Relaxed point defects in Dy2Ge2O7 (Fd-3m)

Each is one defect in a periodic cell, named by the atoms that it adds and removes. Nearby atoms may have rearranged, and its site needn't be the most stable one. Unless it was free, the lattice is the bulk crystal's, which may come from another functional.

F in place of one O atom (Dy16FGe16O55, charge -1), loosely relaxed in r2SCAN:
88
Lattice="0 9.9096 0 -9.9096 0 0 0 0 9.9096" pbc="T T T"
Ge -7.553 2.431 0.049
Ge -4.958 4.953 0.023
Ge -2.475 7.426 0.007
Dy -7.414 7.468 0.006
O -1.224 8.675 0.779
O -6.129 3.765 0.861
O -3.646 1.256 1.224
O -0.702 1.278 1.204
O -3.689 4.229 1.248
O -5.699 6.231 1.242
O -8.657 6.271 1.24
O -3.708 8.205 1.242
O -8.608 9.224 1.205
O -1.704 6.208 1.255
F -6.172 1.049 1.432
O -8.837 3.566 1.373
O -1.343 3.675 1.757
O -6.244 8.607 1.769
Dy -7.424 4.953 2.439
Dy -2.458 0.01 2.472
Ge -0.005 2.531 2.482
Dy -4.836 2.577 2.464
Ge -2.474 4.971 2.492
Ge -4.953 7.431 2.491
Dy -0.018 7.418 2.491
Ge -7.436 9.82 2.571
O -8.606 1.277 3.167
O -3.708 6.204 3.259
O -1.224 1.702 3.715
O -6.171 3.718 3.705
O -3.242 3.738 3.749
O -1.224 5.723 3.717
O -8.245 8.642 3.749
O -4.184 8.68 3.711
O -1.25 8.666 3.724
O -6.244 0.713 3.784
O -9.167 3.668 3.819
O -6.179 6.668 3.753
O -3.708 1.239 4.186
O -8.671 6.182 4.208
Dy -7.416 2.472 4.926
Ge -2.475 2.474 4.966
Ge -9.908 4.947 4.976
Dy -4.979 4.948 4.986
Ge -7.434 7.405 4.986
Dy -2.48 7.428 4.963
Ge -4.953 9.901 4.959
Dy -0.018 9.901 4.974
O -1.269 3.731 5.723
O -6.179 8.637 5.721
O -8.656 1.24 6.125
O -5.699 1.239 6.159
O -1.703 1.227 6.184
O -3.72 3.233 6.202
O -8.673 4.196 6.205
O -6.671 6.174 6.217
O -3.717 6.19 6.203
O -0.77 6.192 6.198
O -8.67 8.183 6.21
O -3.708 9.131 6.187
O -6.199 3.704 6.683
O -1.224 8.673 6.67
Dy -7.421 0.038 7.442
Dy -9.885 2.484 7.413
Ge -4.959 2.455 7.438
Ge -9.908 7.413 7.444
Dy -4.981 7.409 7.444
Ge -2.474 9.898 7.419
Ge -7.447 4.933 7.457
Dy -2.486 4.938 7.451
O -3.688 1.233 8.163
O -8.671 6.186 8.195
O -6.129 1.62 8.627
O -1.343 0.723 8.716
O -8.246 3.73 8.661
O -4.191 3.707 8.683
O -1.214 3.729 8.663
O -6.199 5.707 8.685
O -1.269 6.667 8.66
O -9.17 8.572 8.724
O -3.24 8.642 8.652
O -6.17 8.683 8.673
O -8.838 1.107 8.826
O -3.72 6.188 9.157
Dy -4.839 0.014 9.813
Ge -0.006 -0.001 9.862
Dy -2.43 2.489 9.901
Dy -9.884 4.978 9.908

F in place of one O atom (Dy32FGe32O111, charge +1), loosely relaxed in r2SCAN:
176
Lattice="-9.9096 0 9.9096 0 9.9096 9.9096 -9.9096 9.9096 0" pbc="T T T"
O -0.76 1.239 1.239
O -3.713 4.196 1.238
O -5.718 6.211 1.236
O -8.645 9.164 1.25
Dy -7.433 4.956 2.478
Ge -2.473 4.952 2.479
Ge -4.952 7.433 2.484
Dy -12.389 9.907 2.48
Ge -7.463 9.809 2.579
O -3.713 6.194 3.24
O -8.644 11.138 3.224
O -6.193 3.718 3.718
O -3.235 3.713 3.713
O -6.198 6.677 3.713
O -11.151 8.667 3.72
O -11.135 11.62 3.718
O -8.232 8.632 3.754
O -3.713 1.239 4.196
O -8.667 6.183 4.199
Dy -4.941 4.949 4.949
Dy -7.433 2.478 4.956
Ge -2.473 2.479 4.952
Ge -9.907 4.956 4.956
Ge 0.002 4.951 4.951
Ge -7.431 7.412 4.975
Ge -14.863 9.911 4.959
Dy -9.937 9.908 4.98
Ge -4.952 9.903 4.955
O -6.197 8.673 5.709
O -11.143 13.623 5.715
O -5.718 1.236 6.211
O -3.713 3.24 6.194
O -8.667 4.199 6.183
O -10.676 6.194 6.193
O -6.653 6.194 6.194
O -3.71 6.193 6.194
O -0.757 6.193 6.193
O -8.666 8.188 6.204
O -13.626 9.146 6.198
O -3.713 9.148 6.194
O -8.671 11.148 6.187
O -11.623 11.151 6.194
O -5.718 11.151 6.177
O -8.667 14.1 6.188
O -6.199 3.713 6.677
O -11.148 8.672 6.669
Ge -4.952 2.485 7.433
Ge -7.431 4.975 7.412
Ge -9.908 7.432 7.432
Dy -4.941 7.438 7.438
Ge 0.001 7.435 7.435
Dy -17.341 9.908 7.436
Ge -12.381 9.913 7.423
Dy -7.433 9.909 7.431
Ge -2.473 9.908 7.436
Dy -9.902 12.391 7.436
Dy -12.376 14.864 7.432
Ge -7.434 14.863 7.434
O -8.666 6.205 8.188
O -13.629 11.143 8.194
O -3.712 11.149 8.193
O -8.666 16.109 8.198
O -8.232 3.754 8.632
O -11.151 3.721 8.667
O -6.197 5.71 8.673
O -11.148 6.669 8.672
O -16.095 8.675 8.675
O -13.143 8.672 8.672
O -9.151 8.673 8.673
O -6.194 8.67 8.67
O -3.234 8.672 8.672
O -11.153 10.673 8.671
O -16.101 11.632 8.707
O -6.194 11.624 8.666
O -14.094 13.623 8.674
O -11.146 13.622 8.675
O -8.195 13.626 8.669
O -11.144 16.581 8.673
O -13.626 6.198 9.146
O -3.714 6.194 9.148
O -8.672 11.151 9.147
O -8.645 1.251 9.164
Ge -7.463 2.579 9.809
Dy -12.389 2.48 9.907
Ge -14.863 4.959 9.911
Dy -9.937 4.98 9.908
Ge -4.952 4.955 9.902
Dy -17.341 7.436 9.908
Ge -12.381 7.423 9.912
Dy -7.433 7.431 9.909
Ge -2.473 7.436 9.908
Ge -19.814 9.918 9.918
Dy -14.767 9.856 9.856
Ge -9.909 9.91 9.91
Dy -4.957 9.91 9.91
Dy -12.382 12.386 9.911
Ge -7.431 12.387 9.91
Dy -9.902 14.862 9.905
O -11.153 8.671 10.673
O -16.101 13.591 10.664
O -6.193 13.63 10.673
O -11.134 18.578 10.677
O -8.644 3.224 11.137
O -8.671 6.187 11.149
O -13.629 8.194 11.143
O -3.712 8.193 11.149
F -16.581 11.15 11.15
O -13.652 11.148 11.148
O -10.677 11.148 11.148
O -6.667 11.149 11.149
O -3.715 11.148 11.149
O -8.672 13.15 11.146
O -11.623 16.105 11.148
O -8.671 16.109 11.148
O -11.623 6.194 11.15
O -5.718 6.177 11.15
O -8.672 9.147 11.151
O -13.63 14.103 11.154
O -11.135 3.718 11.62
O -16.101 8.707 11.632
O -6.194 8.666 11.624
O -11.154 13.625 11.623
Dy -9.902 7.435 12.391
Dy -12.382 9.911 12.385
Ge -7.431 9.91 12.387
Ge -19.814 12.379 12.379
Dy -14.768 12.44 12.44
Ge -9.91 12.387 12.387
Dy -4.957 12.387 12.386
Dy -17.341 14.861 12.389
Ge -12.381 14.874 12.384
Ge -14.863 17.34 12.386
Dy -9.937 17.316 12.388
O -8.672 11.147 13.15
O -13.625 16.1 13.151
O -11.144 5.715 13.623
O -14.094 8.674 13.624
O -11.146 8.675 13.622
O -8.195 8.669 13.626
O -16.101 10.664 13.59
O -6.193 10.673 13.631
O -11.154 11.623 13.625
O -19.049 13.615 13.616
O -16.096 13.623 13.622
O -13.144 13.623 13.623
O -9.151 13.624 13.624
O -11.147 15.627 13.625
O -16.103 16.578 13.627
O -14.103 18.579 13.628
O -8.667 6.188 14.1
O -13.63 11.155 14.103
Dy -12.376 7.432 14.864
Ge -7.434 7.434 14.863
Dy -9.902 9.906 14.861
Dy -17.341 12.389 14.861
Ge -12.381 12.384 14.873
Dy -14.883 14.875 14.875
Dy -12.396 17.34 14.867
O -11.147 13.625 15.627
O -16.102 18.579 15.629
O -8.666 8.197 16.109
O -11.623 11.148 16.105
O -8.671 11.148 16.109
O -13.625 13.151 16.1
O -16.58 16.104 16.104
O -13.633 16.103 16.103
O -11.144 8.673 16.581
O -16.103 13.627 16.577
Ge -14.863 12.386 17.34
Dy -9.937 12.388 17.316
Dy -12.396 14.866 17.339
Dy -14.883 17.331 17.331
O -11.134 10.677 18.579
O -14.103 13.628 18.579
O -16.102 15.629 18.579
O -19.049 18.591 18.591

F in place of one O atom (Dy16FGe16O55, charge +1), loosely relaxed in HSE06:
88
Lattice="0 9.9096 0 -9.9096 0 0 0 0 9.9096" pbc="T T T"
Ge -9.908 0.006 0.004
O -6.197 3.682 0.755
O -1.234 8.67 0.768
F -6.679 1.238 1.237
O -3.742 1.239 1.237
O -0.767 1.238 1.237
O -8.649 3.226 1.222
O -3.72 4.195 1.243
O -8.674 6.195 1.236
O -5.724 6.193 1.237
O -1.714 6.194 1.237
O -3.72 8.192 1.231
O -8.65 9.161 1.252
O -1.234 3.716 1.705
O -6.198 8.704 1.72
Ge -9.907 2.471 2.469
Dy -4.851 2.532 2.532
Dy -7.439 4.953 2.476
Ge -2.47 4.96 2.474
Ge -4.955 7.43 2.481
Dy -0.024 7.407 2.479
Dy -2.478 9.908 2.477
Ge -7.469 9.805 2.58
O -8.65 1.224 3.224
O -3.717 6.19 3.238
O -6.197 0.756 3.68
O -1.234 1.707 3.714
O -9.144 3.703 3.701
O -6.19 3.713 3.713
O -3.236 3.711 3.71
O -1.237 5.717 3.711
O -6.202 6.673 3.711
O -4.19 8.672 3.713
O -1.244 8.668 3.715
O -8.238 8.63 3.755
O -3.72 1.244 4.193
O -8.665 6.176 4.194
Ge 0 4.952 4.95
Dy -7.441 2.477 4.955
Ge -2.471 2.476 4.958
Dy -4.958 4.964 4.962
Ge -7.436 7.411 4.974
Dy -2.482 7.427 4.957
Ge -4.955 9.904 4.955
Dy -0.023 9.908 4.979
O -1.238 3.713 5.715
O -6.201 8.673 5.71
O -8.674 1.239 6.194
O -5.724 1.238 6.192
O -1.714 1.239 6.192
O -3.716 3.241 6.189
O -8.665 4.197 6.175
O -6.653 6.194 6.192
O -3.718 6.194 6.193
O -0.763 6.193 6.191
O -8.665 8.191 6.209
O -3.717 9.146 6.194
O -6.202 3.713 6.672
O -1.237 8.673 6.667
Ge -2.471 0.001 7.424
Ge -4.955 2.482 7.429
Dy -0.024 2.48 7.405
Ge -7.435 4.975 7.41
Dy -2.48 4.957 7.426
Dy -4.959 7.424 7.422
Ge -0.001 7.435 7.433
Dy -7.439 9.907 7.431
O -3.72 1.233 8.191
O -8.665 6.211 8.189
O -8.237 3.757 8.628
O -1.234 0.769 8.668
O -6.197 1.721 8.702
O -4.19 3.715 8.67
O -1.244 3.715 8.666
O -6.2 5.712 8.671
O -1.238 6.668 8.671
O -9.145 8.684 8.681
O -6.188 8.67 8.668
O -3.235 8.674 8.672
O -3.717 6.196 9.145
O -8.65 1.254 9.16
Ge -7.468 2.582 9.802
Dy -4.853 9.852 9.849
Dy -2.477 2.479 9.906
Ge -4.955 4.956 9.902
Dy -0.025 4.979 9.903
Dy -7.437 7.435 9.905
Ge -2.47 7.427 9.908

F in place of one O atom (Dy16FGe16O55, charge -1), relaxed in HSE06:
88
Lattice="0 9.9096 0 -9.9096 0 0 0 0 9.9096" pbc="T T T"
Ge -7.542 2.436 0.045
Ge -4.959 4.956 0.026
Ge -2.476 7.429 0.009
Dy -7.419 7.471 0.014
O -1.222 8.678 0.784
O -6.123 3.778 0.869
O -3.642 1.263 1.22
O -0.697 1.285 1.197
O -3.687 4.23 1.248
O -5.7 6.238 1.243
O -8.655 6.269 1.245
O -3.71 8.213 1.243
O -8.601 9.228 1.202
O -1.7 6.21 1.256
F -6.165 1.048 1.435
O -8.837 3.578 1.38
O -1.349 3.672 1.757
O -6.257 8.598 1.774
Dy -7.418 4.953 2.441
Dy -2.46 0.011 2.471
Ge -0.004 2.536 2.48
Dy -4.834 2.591 2.458
Ge -2.473 4.971 2.492
Ge -4.957 7.434 2.493
Dy -0.021 7.41 2.494
Ge -7.438 9.814 2.576
O -8.6 1.28 3.161
O -3.706 6.207 3.26
O -1.222 1.697 3.712
O -6.171 3.717 3.707
O -3.248 3.738 3.748
O -1.225 5.724 3.719
O -4.181 8.68 3.711
O -1.251 8.665 3.725
O -6.257 0.705 3.794
O -9.17 3.661 3.827
O -6.178 6.662 3.759
O -8.253 8.64 3.751
O -3.71 1.24 4.179
O -8.672 6.181 4.209
Dy -7.419 2.466 4.917
Ge -2.476 2.473 4.962
Ge -9.907 4.945 4.979
Dy -4.981 4.949 4.986
Ge -7.435 7.403 4.989
Dy -2.486 7.427 4.963
Ge -4.956 9.898 4.957
Dy -0.021 9.896 4.98
O -1.273 3.73 5.725
O -6.178 8.632 5.728
O -8.655 1.238 6.117
O -5.7 1.24 6.153
O -1.701 1.226 6.182
O -3.721 3.232 6.203
O -8.674 4.191 6.209
O -6.668 6.172 6.219
O -3.718 6.188 6.204
O -0.775 6.192 6.2
O -8.672 8.183 6.211
O -3.706 9.132 6.186
O -6.2 3.704 6.677
O -1.225 8.671 6.666
Dy -7.419 0.041 7.437
Dy -9.878 2.481 7.408
Ge -4.959 2.454 7.435
Ge -9.907 7.412 7.448
Dy -4.981 7.405 7.442
Ge -2.472 9.897 7.422
Ge -7.448 4.934 7.456
Dy -2.489 4.94 7.452
O -3.686 1.234 8.162
O -8.674 6.182 8.2
O -6.123 1.612 8.612
O -1.349 0.724 8.72
O -8.247 3.732 8.658
O -4.188 3.707 8.683
O -1.206 3.729 8.659
O -6.199 5.711 8.685
O -1.273 6.664 8.661
O -9.168 8.564 8.731
O -3.248 8.642 8.653
O -6.172 8.684 8.673
O -8.836 1.1 8.812
O -3.721 6.189 9.16
Dy -4.835 0.022 9.801
Ge -0.003 0 9.855
Dy -2.422 2.488 9.902
Dy -9.879 4.982 9.908

F in place of one O atom (Dy16FGe16O55, atomic moments summing to 0.9 μB), loosely relaxed in HSE06:
88
Lattice="0 9.9096 0 -9.9096 0 0 0 0 9.9096" pbc="T T T"
Ge -4.955 4.96 0.007
Dy -0.013 4.977 0.004
Dy -7.432 7.445 0.005
Ge -2.476 7.43 0
O -6.163 3.744 0.805
O -1.228 8.672 0.773
O -3.698 1.245 1.23
O -0.749 1.254 1.222
O -3.705 4.204 1.245
O -8.672 6.222 1.239
O -5.714 6.214 1.238
O -1.71 6.203 1.244
O -3.713 8.203 1.237
O -8.624 9.197 1.223
O -8.756 3.379 1.273
F -6.398 1.111 1.359
O -1.29 3.705 1.723
O -6.221 8.637 1.745
Dy -2.471 0.002 2.472
Dy -4.859 2.542 2.494
Ge -0.007 2.501 2.471
Dy -7.44 4.944 2.456
Ge -2.477 4.963 2.481
Ge -4.957 7.427 2.486
Dy -0.021 7.411 2.484
Ge -7.442 9.81 2.574
O -8.623 1.253 3.188
O -3.715 6.194 3.248
O -6.219 0.73 3.745
O -1.227 1.701 3.713
O -9.156 3.693 3.749
O -6.187 3.711 3.706
O -3.247 3.719 3.723
O -1.235 5.723 3.712
O -6.195 6.662 3.732
O -8.243 8.638 3.747
O -4.185 8.671 3.714
O -1.248 8.666 3.717
O -3.713 1.238 4.182
O -8.673 6.183 4.197
Dy -7.431 2.471 4.939
Ge -2.475 2.475 4.954
Dy -4.971 4.956 4.966
Ge -0.002 4.95 4.959
Ge -7.437 7.411 4.975
Dy -2.486 7.426 4.958
Ge -4.957 9.899 4.957
Dy -0.021 9.901 4.973
O -1.255 3.72 5.717
O -6.194 8.654 5.722
O -8.672 1.238 6.161
O -5.714 1.238 6.169
O -1.711 1.232 6.182
O -3.718 3.239 6.191
O -8.673 4.194 6.183
O -6.66 6.188 6.198
O -3.723 6.191 6.195
O -0.773 6.192 6.193
O -8.672 8.19 6.203
O -3.715 9.137 6.191
O -6.203 3.713 6.667
O -1.235 8.673 6.661
Dy -7.441 0.021 7.441
Ge -4.955 2.468 7.424
Dy -0.013 2.47 7.407
Ge -7.443 4.969 7.416
Dy -2.487 4.951 7.434
Dy -4.972 7.418 7.429
Ge -0.002 7.426 7.435
Ge -2.477 9.903 7.422
O -3.705 1.23 8.18
O -8.672 6.203 8.191
O -6.164 1.671 8.639
O -8.248 3.761 8.625
O -1.29 0.751 8.679
O -4.191 3.712 8.672
O -1.233 3.72 8.663
O -6.203 5.716 8.671
O -1.255 6.667 8.664
O -9.156 8.636 8.692
O -6.188 8.678 8.672
O -3.247 8.66 8.664
O -8.756 1.202 9.007
O -3.719 6.194 9.147
Ge -7.494 2.558 9.827
Dy -4.859 9.89 9.842
Ge -0.007 0.004 9.885
Dy -2.463 2.482 9.903
